Relaxed structures from a DFT study of these cases:
- trichloro(propyl)silane adsorbed on bare TiN(100)
- the reaction Si(nPr)Cl3 → Si(nPr)Cl2* + Cl* (Si(nPr)Cl3 = trichloro(propyl)silane) on bare TiN(100)
- the reaction Si(nPr)Cl3 → SiC3H7Cl2* + Cl* (Si(nPr)Cl3 = trichloro(propyl)silane) on bare TiN(100)

They can include metastable forms and reference structures, such as a clean host or a free molecule. Learned potentials proposed many of the starting structures, and made any amorphous part.

A slab (C3Cl3H7N52SiTi52), relaxed in r2SCAN+rVV10 with the first 52 atoms held:
118
Lattice="10.77 0 0 0 10.77 0 0 0 27.5" pbc="T T F"
N 0 0 6
Ti 2.071 0.414 6
N 4.142 0.828 6
Ti 6.214 1.243 6
N 8.285 1.657 6
Ti 10.356 2.071 6
N 1.657 2.485 6
Ti 3.728 2.9 6
N 5.799 3.314 6
Ti 7.87 3.728 6
N 9.942 4.142 6
Ti 1.243 4.557 6
N 3.314 4.971 6
Ti 5.385 5.385 6
N 7.456 5.799 6
Ti 9.527 6.214 6
N 0.828 6.628 6
Ti 2.9 7.042 6
N 4.971 7.456 6
Ti 7.042 7.87 6
N 9.113 8.285 6
Ti 0.414 8.699 6
N 2.485 9.113 6
Ti 4.557 9.527 6
N 6.628 9.942 6
Ti 8.699 10.356 6
Ti 0 0 8.112
N 2.071 0.414 8.112
Ti 4.142 0.828 8.112
N 6.214 1.243 8.112
Ti 8.285 1.657 8.112
N 10.356 2.071 8.112
Ti 1.657 2.485 8.112
N 3.728 2.9 8.112
Ti 5.799 3.314 8.112
N 7.87 3.728 8.112
Ti 9.942 4.142 8.112
N 1.243 4.557 8.112
Ti 3.314 4.971 8.112
N 5.385 5.385 8.112
Ti 7.456 5.799 8.112
N 9.527 6.214 8.112
Ti 0.828 6.628 8.112
N 2.9 7.042 8.112
Ti 4.971 7.456 8.112
N 7.042 7.87 8.112
Ti 9.113 8.285 8.112
N 0.414 8.699 8.112
Ti 2.485 9.113 8.112
N 4.557 9.527 8.112
Ti 6.628 9.942 8.112
N 8.699 10.356 8.112
Ti 2.051 0.386 10.236
N 4.136 0.825 10.236
Ti 6.218 1.243 10.215
N 8.288 1.653 10.237
Ti 10.362 2.038 10.227
N 1.656 2.487 10.238
Ti 3.729 2.896 10.213
N 5.8 3.314 10.232
Ti 7.87 3.733 10.214
N 9.943 4.141 10.238
Ti 1.238 4.588 10.227
N 3.312 4.975 10.236
Ti 5.382 5.384 10.213
N 7.463 5.802 10.238
Ti 9.546 6.247 10.234
Ti 2.867 7.052 10.238
N 4.972 7.457 10.239
Ti 7.071 7.875 10.236
Ti 0.41 8.698 10.153
Ti 4.534 9.523 10.231
N 6.628 9.94 10.241
Ti 8.732 10.341 10.236
N 0.822 6.645 10.261
N 9.127 8.291 10.264
N 2.471 9.107 10.259
N 0.005 10.753 10.261
Ti 4.144 0.848 12.224
Ti 8.266 1.657 12.229
Ti 1.669 2.506 12.227
Ti 5.8 3.313 12.227
Ti 9.929 4.123 12.228
Ti 3.333 4.97 12.228
Ti 7.457 5.778 12.228
Ti 4.993 7.443 12.227
Ti 6.608 9.956 12.231
N 9.514 6.203 12.342
Ti 9.015 8.271 12.329
Ti 2.563 9.122 12.293
N 8.679 10.359 12.343
Ti 10.756 0.101 12.354
N 2.083 0.429 12.358
N 6.209 1.247 12.383
N 10.35 2.091 12.352
N 3.735 2.903 12.378
N 7.865 3.725 12.378
N 1.25 4.537 12.353
N 5.389 5.379 12.379
Ti 0.841 6.527 12.353
N 2.919 7.034 12.36
N 7.035 7.867 12.386
N 4.554 9.529 12.385
N 0.457 8.707 12.974
H 3.116 8.331 14.656
Si 0.269 8.669 14.686
H 2.768 10.082 14.662
Cl 10.604 0.24 14.844
Cl 0.767 6.345 14.845
Cl 8.995 8.262 15.099
C 2.889 9.194 15.302
H 4.99 9.607 15.66
C 1.567 8.929 16.029
C 4.075 9.424 16.23
H 1.655 8.041 16.655
H 1.306 9.783 16.655
H 4.242 8.555 16.868
H 3.899 10.287 16.875

A slab (C3Cl3H7N52SiTi52), relaxed in r2SCAN+rVV10 with the first 52 atoms held:
118
Lattice="10.77 0 0 0 10.77 0 0 0 27.5" pbc="T T F"
N 0 0 6
Ti 2.071 0.414 6
N 4.142 0.828 6
Ti 6.214 1.243 6
N 8.285 1.657 6
Ti 10.356 2.071 6
N 1.657 2.485 6
Ti 3.728 2.9 6
N 5.799 3.314 6
Ti 7.87 3.728 6
N 9.942 4.142 6
Ti 1.243 4.557 6
N 3.314 4.971 6
Ti 5.385 5.385 6
N 7.456 5.799 6
Ti 9.527 6.214 6
N 0.828 6.628 6
Ti 2.9 7.042 6
N 4.971 7.456 6
Ti 7.042 7.87 6
N 9.113 8.285 6
Ti 0.414 8.699 6
N 2.485 9.113 6
Ti 4.557 9.527 6
N 6.628 9.942 6
Ti 8.699 10.356 6
Ti 0 0 8.112
N 2.071 0.414 8.112
Ti 4.142 0.828 8.112
N 6.214 1.243 8.112
Ti 8.285 1.657 8.112
N 10.356 2.071 8.112
Ti 1.657 2.485 8.112
N 3.728 2.9 8.112
Ti 5.799 3.314 8.112
N 7.87 3.728 8.112
Ti 9.942 4.142 8.112
N 1.243 4.557 8.112
Ti 3.314 4.971 8.112
N 5.385 5.385 8.112
Ti 7.456 5.799 8.112
N 9.527 6.214 8.112
Ti 0.828 6.628 8.112
N 2.9 7.042 8.112
Ti 4.971 7.456 8.112
N 7.042 7.87 8.112
Ti 9.113 8.285 8.112
N 0.414 8.699 8.112
Ti 2.485 9.113 8.112
N 4.557 9.527 8.112
Ti 6.628 9.942 8.112
N 8.699 10.356 8.112
Ti 2.062 0.409 10.233
N 4.142 0.827 10.242
Ti 6.222 1.221 10.223
N 8.288 1.653 10.248
Ti 10.359 2.055 10.235
N 1.656 2.485 10.244
Ti 3.728 2.9 10.229
N 5.801 3.311 10.242
Ti 7.872 3.73 10.229
N 9.941 4.142 10.246
Ti 1.238 4.566 10.235
N 3.312 4.972 10.243
Ti 5.386 5.392 10.226
N 7.457 5.805 10.247
Ti 9.531 6.233 10.238
Ti 2.883 7.041 10.232
N 4.971 7.459 10.243
Ti 7.056 7.894 10.229
N 9.112 8.285 10.227
Ti 0.389 8.696 10.232
N 2.485 9.113 10.243
Ti 4.581 9.532 10.218
Ti 8.691 10.336 10.242
N 0.825 6.63 10.251
N 6.63 9.942 10.272
N 10.765 10.766 10.258
Ti 4.146 0.824 12.24
Ti 8.284 1.651 12.246
Ti 1.658 2.485 12.242
Ti 5.799 3.318 12.234
Ti 9.94 4.14 12.241
Ti 3.317 4.975 12.24
Ti 4.974 7.464 12.238
Ti 2.487 9.112 12.233
Ti 0.012 0.005 12.318
N 6.209 1.262 12.334
Ti 7.451 5.794 12.252
N 9.52 6.197 12.348
Ti 0.838 6.624 12.317
N 7.035 7.86 12.35
Ti 9.093 8.281 12.326
N 0.432 8.703 12.293
N 4.542 9.525 12.331
N 8.695 10.366 12.333
N 2.081 0.415 12.376
N 10.356 2.074 12.387
N 3.731 2.901 12.385
N 7.869 3.727 12.386
N 1.246 4.55 12.384
N 5.383 5.385 12.386
N 2.91 7.045 12.369
Ti 6.621 9.947 12.461
H 8.157 6.01 14.723
Si 9.762 8.386 14.836
Cl 6.517 10.026 14.818
Cl 0.712 6.974 14.948
Cl 10.75 10.333 15.023
H 6.813 6.95 15.405
C 7.57 6.196 15.636
H 7.072 5.262 15.903
C 9.049 8.095 16.55
H 8.242 8.828 16.654
C 8.5 6.674 16.754
H 9.331 5.971 16.853
H 9.801 8.327 17.31
H 7.955 6.642 17.702

A slab (C3Cl3H7N52SiTi52), relaxed in r2SCAN+rVV10 with the first 52 atoms held:
118
Lattice="10.77 0 0 0 10.77 0 0 0 27.5" pbc="T T F"
N 0 0 6
Ti 2.071 0.414 6
N 4.142 0.828 6
Ti 6.214 1.243 6
N 8.285 1.657 6
Ti 10.356 2.071 6
N 1.657 2.485 6
Ti 3.728 2.9 6
N 5.799 3.314 6
Ti 7.87 3.728 6
N 9.942 4.142 6
Ti 1.243 4.557 6
N 3.314 4.971 6
Ti 5.385 5.385 6
N 7.456 5.799 6
Ti 9.527 6.214 6
N 0.828 6.628 6
Ti 2.9 7.042 6
N 4.971 7.456 6
Ti 7.042 7.87 6
N 9.113 8.285 6
Ti 0.414 8.699 6
N 2.485 9.113 6
Ti 4.557 9.527 6
N 6.628 9.942 6
Ti 8.699 10.356 6
Ti 0 0 8.112
N 2.071 0.414 8.112
Ti 4.142 0.828 8.112
N 6.214 1.243 8.112
Ti 8.285 1.657 8.112
N 10.356 2.071 8.112
Ti 1.657 2.485 8.112
N 3.728 2.9 8.112
Ti 5.799 3.314 8.112
N 7.87 3.728 8.112
Ti 9.942 4.142 8.112
N 1.243 4.557 8.112
Ti 3.314 4.971 8.112
N 5.385 5.385 8.112
Ti 7.456 5.799 8.112
N 9.527 6.214 8.112
Ti 0.828 6.628 8.112
N 2.9 7.042 8.112
Ti 4.971 7.456 8.112
N 7.042 7.87 8.112
Ti 9.113 8.285 8.112
N 0.414 8.699 8.112
Ti 2.485 9.113 8.112
N 4.557 9.527 8.112
Ti 6.628 9.942 8.112
N 8.699 10.356 8.112
Ti 2.066 0.387 10.233
N 4.14 0.827 10.235
Ti 6.215 1.245 10.214
N 8.286 1.654 10.235
Ti 10.359 2.056 10.231
N 1.657 2.486 10.237
Ti 3.729 2.896 10.212
N 5.799 3.314 10.232
Ti 7.868 3.733 10.213
N 9.942 4.143 10.239
Ti 1.24 4.581 10.237
N 3.312 4.974 10.237
Ti 5.381 5.382 10.213
N 7.459 5.801 10.236
Ti 9.54 6.24 10.233
Ti 2.871 7.057 10.232
N 4.971 7.455 10.236
Ti 7.067 7.874 10.224
Ti 4.534 9.523 10.224
N 6.627 9.941 10.235
Ti 8.721 10.338 10.23
N 0.005 10.763 10.249
N 0.824 6.634 10.257
N 9.121 8.287 10.251
Ti 0.415 8.694 10.255
N 2.478 9.109 10.251
Ti 4.145 0.851 12.228
Ti 8.262 1.661 12.225
Ti 1.671 2.511 12.228
Ti 5.798 3.314 12.228
Ti 9.926 4.119 12.232
Ti 3.337 4.969 12.229
Ti 7.453 5.774 12.228
Ti 4.996 7.44 12.225
Ti 6.604 9.957 12.225
Ti 10.757 0.106 12.259
N 9.518 6.193 12.341
Ti 0.843 6.514 12.313
N 2.914 7.028 12.339
Ti 8.988 8.266 12.324
Ti 2.611 9.129 12.323
N 2.075 0.433 12.358
N 6.212 1.25 12.381
N 10.351 2.077 12.397
N 3.735 2.902 12.38
N 7.863 3.724 12.381
N 1.249 4.541 12.393
N 5.386 5.377 12.38
N 7.016 7.862 12.358
N 4.583 9.536 12.358
N 8.689 10.371 12.356
N 0.412 8.711 12.724
Si 0.411 8.715 14.445
Cl 8.919 8.193 14.844
Cl 2.702 9.099 14.844
H 0.857 0.299 14.959
Cl 0.817 6.676 15.031
H 9.869 10.72 14.96
C 0.083 10.367 15.296
C 0.095 10.311 16.827
H 9.622 1.291 17.14
H 0.584 1.631 17.136
H 10.109 9.597 17.166
H 1.065 9.935 17.165
C 10.598 0.907 17.447
H 10.61 0.856 18.537

A slab (C3Cl3H7N52SiTi52), relaxed in r2SCAN+rVV10 with the first 52 atoms held:
118
Lattice="10.77 0 0 0 10.77 0 0 0 27.5" pbc="T T F"
N 0 0 6
Ti 2.071 0.414 6
N 4.142 0.828 6
Ti 6.214 1.243 6
N 8.285 1.657 6
Ti 10.356 2.071 6
N 1.657 2.485 6
Ti 3.728 2.9 6
N 5.799 3.314 6
Ti 7.87 3.728 6
N 9.942 4.142 6
Ti 1.243 4.557 6
N 3.314 4.971 6
Ti 5.385 5.385 6
N 7.456 5.799 6
Ti 9.527 6.214 6
N 0.828 6.628 6
Ti 2.9 7.042 6
N 4.971 7.456 6
Ti 7.042 7.87 6
N 9.113 8.285 6
Ti 0.414 8.699 6
N 2.485 9.113 6
Ti 4.557 9.527 6
N 6.628 9.942 6
Ti 8.699 10.356 6
Ti 0 0 8.112
N 2.071 0.414 8.112
Ti 4.142 0.828 8.112
N 6.214 1.243 8.112
Ti 8.285 1.657 8.112
N 10.356 2.071 8.112
Ti 1.657 2.485 8.112
N 3.728 2.9 8.112
Ti 5.799 3.314 8.112
N 7.87 3.728 8.112
Ti 9.942 4.142 8.112
N 1.243 4.557 8.112
Ti 3.314 4.971 8.112
N 5.385 5.385 8.112
Ti 7.456 5.799 8.112
N 9.527 6.214 8.112
Ti 0.828 6.628 8.112
N 2.9 7.042 8.112
Ti 4.971 7.456 8.112
N 7.042 7.87 8.112
Ti 9.113 8.285 8.112
N 0.414 8.699 8.112
Ti 2.485 9.113 8.112
N 4.557 9.527 8.112
Ti 6.628 9.942 8.112
N 8.699 10.356 8.112
Ti 2.059 0.404 10.234
N 4.141 0.825 10.244
Ti 6.219 1.229 10.234
N 8.287 1.655 10.242
Ti 10.359 2.059 10.233
N 1.655 2.486 10.244
Ti 3.727 2.897 10.229
N 5.799 3.313 10.241
Ti 7.871 3.733 10.223
N 9.941 4.143 10.243
Ti 1.238 4.576 10.223
N 3.312 4.972 10.243
Ti 5.38 5.391 10.225
N 7.46 5.804 10.247
Ti 9.547 6.235 10.228
Ti 2.872 7.04 10.224
N 4.97 7.459 10.245
Ti 7.061 7.886 10.235
N 9.114 8.285 10.229
Ti 0.396 8.684 10.242
N 2.483 9.111 10.248
Ti 4.57 9.529 10.233
Ti 8.705 10.336 10.237
N 0.827 6.629 10.273
N 6.632 9.941 10.253
N -0.001 10.763 10.257
Ti 4.139 0.825 12.241
Ti 8.286 1.669 12.237
Ti 1.658 2.48 12.237
Ti 5.797 3.314 12.236
Ti 9.945 4.149 12.238
Ti 3.31 4.976 12.241
Ti 7.45 5.792 12.239
Ti 4.978 7.462 12.236
Ti 2.482 9.107 12.246
Ti 0.002 0.013 12.319
N 1.247 4.54 12.336
N 2.916 7.044 12.336
Ti 9.114 8.259 12.332
N 0.425 8.698 12.331
Ti 6.625 9.952 12.322
N 8.695 10.375 12.293
N 2.076 0.416 12.385
N 6.211 1.256 12.37
N 10.355 2.08 12.371
N 3.727 2.9 12.385
N 7.868 3.73 12.384
N 5.384 5.386 12.386
N 9.519 6.2 12.351
N 7.031 7.857 12.352
N 4.553 9.526 12.383
Ti 0.835 6.624 12.466
Cl 0.923 6.58 14.82
Si 9.003 8.95 14.841
Cl 7.025 9.976 14.953
Cl 10.399 10.641 14.988
H 8.688 6.216 15.803
H 7.228 7.067 16.3
C 8.274 6.88 16.572
C 9.058 8.198 16.556
H 10.109 8.008 16.793
H 8.668 8.898 17.302
H 7.774 5.247 17.921
C 8.334 6.184 17.926
H 9.368 5.959 18.196
H 7.916 6.821 18.709

A slab (C3Cl3H7N52SiTi52), relaxed in r2SCAN+rVV10 with the first 52 atoms held:
118
Lattice="10.77 0 0 0 10.77 0 0 0 27.5" pbc="T T F"
N 0 0 6
Ti 2.071 0.414 6
N 4.142 0.828 6
Ti 6.214 1.243 6
N 8.285 1.657 6
Ti 10.356 2.071 6
N 1.657 2.485 6
Ti 3.728 2.9 6
N 5.799 3.314 6
Ti 7.87 3.728 6
N 9.942 4.142 6
Ti 1.243 4.557 6
N 3.314 4.971 6
Ti 5.385 5.385 6
N 7.456 5.799 6
Ti 9.527 6.214 6
N 0.828 6.628 6
Ti 2.9 7.042 6
N 4.971 7.456 6
Ti 7.042 7.87 6
N 9.113 8.285 6
Ti 0.414 8.699 6
N 2.485 9.113 6
Ti 4.557 9.527 6
N 6.628 9.942 6
Ti 8.699 10.356 6
Ti 0 0 8.112
N 2.071 0.414 8.112
Ti 4.142 0.828 8.112
N 6.214 1.243 8.112
Ti 8.285 1.657 8.112
N 10.356 2.071 8.112
Ti 1.657 2.485 8.112
N 3.728 2.9 8.112
Ti 5.799 3.314 8.112
N 7.87 3.728 8.112
Ti 9.942 4.142 8.112
N 1.243 4.557 8.112
Ti 3.314 4.971 8.112
N 5.385 5.385 8.112
Ti 7.456 5.799 8.112
N 9.527 6.214 8.112
Ti 0.828 6.628 8.112
N 2.9 7.042 8.112
Ti 4.971 7.456 8.112
N 7.042 7.87 8.112
Ti 9.113 8.285 8.112
N 0.414 8.699 8.112
Ti 2.485 9.113 8.112
N 4.557 9.527 8.112
Ti 6.628 9.942 8.112
N 8.699 10.356 8.112
Ti 2.057 0.381 10.237
N 4.138 0.825 10.236
Ti 6.218 1.242 10.215
N 8.288 1.651 10.238
Ti 10.361 2.044 10.236
N 1.656 2.485 10.241
Ti 3.728 2.895 10.214
N 5.799 3.313 10.233
Ti 7.869 3.732 10.212
N 9.942 4.142 10.239
Ti 1.239 4.579 10.231
N 3.311 4.977 10.236
Ti 5.382 5.384 10.213
N 7.461 5.802 10.236
Ti 9.538 6.247 10.238
Ti 2.872 7.062 10.237
N 4.973 7.458 10.238
Ti 7.074 7.876 10.226
Ti 0.414 8.702 10.153
Ti 4.524 9.521 10.226
N 6.626 9.94 10.238
Ti 8.732 10.337 10.235
N 0.823 6.642 10.259
N 9.13 8.291 10.261
N 2.468 9.108 10.261
N 0.006 10.756 10.263
Ti 4.142 0.847 12.229
Ti 8.263 1.656 12.228
Ti 1.672 2.505 12.231
Ti 5.799 3.312 12.227
Ti 9.929 4.12 12.227
Ti 3.333 4.969 12.224
Ti 7.455 5.78 12.228
Ti 4.992 7.444 12.227
Ti 6.609 9.954 12.228
Ti 10.757 0.1 12.328
N 2.074 0.435 12.344
Ti 0.838 6.55 12.293
N 8.689 10.37 12.342
N 6.21 1.248 12.378
N 10.353 2.079 12.385
N 3.733 2.904 12.382
N 7.864 3.724 12.379
N 1.245 4.559 12.385
N 5.388 5.379 12.378
N 9.52 6.194 12.36
N 2.914 7.03 12.36
N 7.022 7.863 12.353
Ti 9.013 8.271 12.354
Ti 2.587 9.127 12.354
N 4.577 9.533 12.352
N 0.423 8.656 12.974
H 0.027 5.999 14.664
H 1.779 6.339 14.654
Si 0.387 8.847 14.685
Cl 8.829 8.348 14.844
Cl 2.723 9.279 14.844
Cl 10.747 0.121 15.096
C 0.896 6.224 15.302
H 1.305 4.122 15.661
C 0.643 7.548 16.028
C 1.133 5.04 16.231
H 10.526 7.467 16.657
H 1.501 7.804 16.65
H 0.27 4.878 16.879
H 2.004 5.214 16.865

A slab (C3Cl3H7N52SiTi52), relaxed in r2SCAN+rVV10 with the first 52 atoms held:
118
Lattice="10.77 0 0 0 10.77 0 0 0 27.5" pbc="T T F"
N 0 0 6
Ti 2.071 0.414 6
N 4.142 0.828 6
Ti 6.214 1.243 6
N 8.285 1.657 6
Ti 10.356 2.071 6
N 1.657 2.485 6
Ti 3.728 2.9 6
N 5.799 3.314 6
Ti 7.87 3.728 6
N 9.942 4.142 6
Ti 1.243 4.557 6
N 3.314 4.971 6
Ti 5.385 5.385 6
N 7.456 5.799 6
Ti 9.527 6.214 6
N 0.828 6.628 6
Ti 2.9 7.042 6
N 4.971 7.456 6
Ti 7.042 7.87 6
N 9.113 8.285 6
Ti 0.414 8.699 6
N 2.485 9.113 6
Ti 4.557 9.527 6
N 6.628 9.942 6
Ti 8.699 10.356 6
Ti 0 0 8.112
N 2.071 0.414 8.112
Ti 4.142 0.828 8.112
N 6.214 1.243 8.112
Ti 8.285 1.657 8.112
N 10.356 2.071 8.112
Ti 1.657 2.485 8.112
N 3.728 2.9 8.112
Ti 5.799 3.314 8.112
N 7.87 3.728 8.112
Ti 9.942 4.142 8.112
N 1.243 4.557 8.112
Ti 3.314 4.971 8.112
N 5.385 5.385 8.112
Ti 7.456 5.799 8.112
N 9.527 6.214 8.112
Ti 0.828 6.628 8.112
N 2.9 7.042 8.112
Ti 4.971 7.456 8.112
N 7.042 7.87 8.112
Ti 9.113 8.285 8.112
N 0.414 8.699 8.112
Ti 2.485 9.113 8.112
N 4.557 9.527 8.112
Ti 6.628 9.942 8.112
N 8.699 10.356 8.112
N 0.002 0.002 10.238
Ti 2.08 0.426 10.248
N 4.141 0.828 10.239
Ti 6.2 1.241 10.233
N 8.283 1.658 10.242
Ti 10.366 2.074 10.23
N 1.658 2.486 10.241
Ti 3.721 2.888 10.239
N 5.797 3.313 10.242
Ti 7.871 3.728 10.225
N 9.943 4.142 10.241
Ti 1.246 4.549 10.236
N 3.315 4.968 10.243
Ti 5.386 5.381 10.225
N 7.456 5.798 10.241
Ti 9.529 6.214 10.228
N 0.829 6.625 10.241
Ti 2.898 7.042 10.226
N 4.97 7.456 10.241
Ti 7.042 7.869 10.224
N 9.113 8.286 10.24
Ti 0.416 8.698 10.227
N 2.485 9.116 10.237
Ti 4.553 9.536 10.232
N 6.626 9.941 10.24
Ti 8.697 10.357 10.224
Ti 10.762 0.002 12.227
Ti 8.282 1.658 12.235
Ti 5.801 3.317 12.236
Ti 9.937 4.144 12.236
Ti 3.318 4.972 12.237
Ti 7.455 5.8 12.236
Ti 0.829 6.626 12.238
Ti 4.974 7.456 12.234
Ti 9.111 8.283 12.234
Ti 2.487 9.108 12.23
Ti 6.631 9.938 12.234
Ti 4.143 0.826 12.27
Ti 1.654 2.488 12.27
N 2.066 0.407 12.402
N 6.221 1.243 12.387
N 10.347 2.07 12.384
N 3.733 2.908 12.381
N 7.87 3.729 12.391
N 1.241 4.563 12.39
N 5.386 5.386 12.392
N 9.527 6.215 12.395
N 2.9 7.042 12.393
N 7.043 7.87 12.392
N 0.413 8.7 12.388
N 4.56 9.518 12.382
N 8.698 10.355 12.391
H 0.897 10.319 14.755
H 0.585 7.755 14.872
H 2.882 8.849 14.879
Cl 4.344 0.809 15.095
Cl 1.571 2.649 15.156
H 1.82 6.764 15.674
C 1.261 7.7 15.731
C 2.2 8.9 15.74
C 1.433 10.227 15.706
Si 2.47 0.969 15.932
H 0.678 10.256 16.501
H 0.647 7.676 16.634
H 2.848 8.859 16.622
Cl 2.779 1.321 17.92
